Relaxed structures: In0.25Ga0.75As0.25Sb0.75/AlAs0.5Sb0.5 on InAs(001)

Each layer is strained to the substrate's lattice, and an alloy is one quasirandom cell.

A superlattice of the two layers (Al24As22Ga17In7Sb26), relaxed in r2SCAN:
96
Lattice="8.6069 0 0 0 8.6069 0 0 0 35.5508" pbc="T T T"
In 8.472 0.003 0.819
In 4.434 0.082 0.788
Ga 4.231 4.248 0.758
Ga 0.063 4.317 0.776
As 2.177 4.369 2.194
Sb 6.423 4.279 2.281
Sb 2.174 8.523 2.361
As 6.421 0.026 2.491
In 2.232 2.27 3.828
Ga 2.256 6.325 3.788
Ga 6.351 6.501 3.784
Ga 6.375 2.106 3.865
As 4.323 6.421 5.246
Sb 8.59 6.426 5.24
As 4.391 2.154 5.36
Sb 8.526 2.155 5.393
Ga 4.358 4.318 6.676
Ga 4.331 8.561 6.683
Ga 8.561 4.338 6.838
Ga 8.593 8.551 6.833
Sb 2.186 4.374 8.225
Sb 6.424 4.317 8.34
Sb 2.189 8.514 8.266
Sb 6.432 8.59 8.381
In 2.156 2.154 9.908
Ga 6.438 2.198 9.921
Ga 2.17 6.429 9.879
Ga 6.441 6.413 9.911
Sb 0 6.385 11.443
Sb 4.304 6.376 11.433
Sb 4.38 2.249 11.558
Sb 8.521 2.24 11.57
Ga 4.244 4.362 13.126
In 4.41 8.572 13.123
Ga 0.062 4.359 13.171
In 8.474 8.573 13.197
As 2.194 4.411 14.569
Sb 6.417 4.336 14.672
Sb 2.179 8.513 14.741
As 6.397 8.587 14.827
Ga 6.343 2.083 16.165
In 2.272 2.29 16.177
Ga 2.263 6.332 16.201
Ga 6.356 6.528 16.216
As 4.417 2.155 17.737
Sb 8.51 2.153 17.665
As 4.321 6.44 17.674
Sb 8.605 6.438 17.655
Al 4.438 4.31 19.04
Al 4.315 8.593 19.073
Al 0.008 0.004 19.197
Al 8.464 4.289 19.185
As 2.179 0.018 20.484
Sb 2.176 4.287 20.515
As 6.44 8.598 20.48
As 6.42 4.301 20.565
Al 6.512 6.473 21.838
Al 6.441 2.122 21.87
Al 2.077 6.579 21.908
Al 2.17 2.032 21.965
As 8.576 2.112 23.234
As 4.339 2.097 23.281
As 8.572 6.497 23.254
Sb 4.321 6.485 23.359
Al 8.597 4.295 24.545
Al 8.505 0.014 24.65
Al 4.308 4.154 24.691
Al 4.423 0.127 24.8
Sb 2.116 0.042 26.174
As 6.509 0.052 26.161
Sb 2.104 4.256 26.184
Sb 6.498 4.272 26.187
Al 6.467 6.596 27.565
Al 6.574 2.031 27.683
Al 2.149 6.464 27.685
Al 2.014 2.135 27.804
Sb 4.334 2.107 29.183
As 8.556 2.094 29.196
Sb 4.349 6.512 29.193
Sb 8.568 6.499 29.193
Al 8.489 4.179 30.553
Al 8.588 0.113 30.723
Al 4.439 4.301 30.673
Al 4.314 0.019 30.838
Sb 2.114 4.283 32.026
As 6.511 4.263 32.047
As 2.103 0.054 32.118
As 6.498 0.045 32.154
Al 6.592 6.412 33.363
Al 6.476 2.205 33.508
Al 2.002 6.551 33.451
Al 2.134 2.094 33.568
As 4.315 2.242 34.826
Sb 4.327 6.388 34.762
As 8.595 2.236 34.894
As 8.569 6.388 34.868
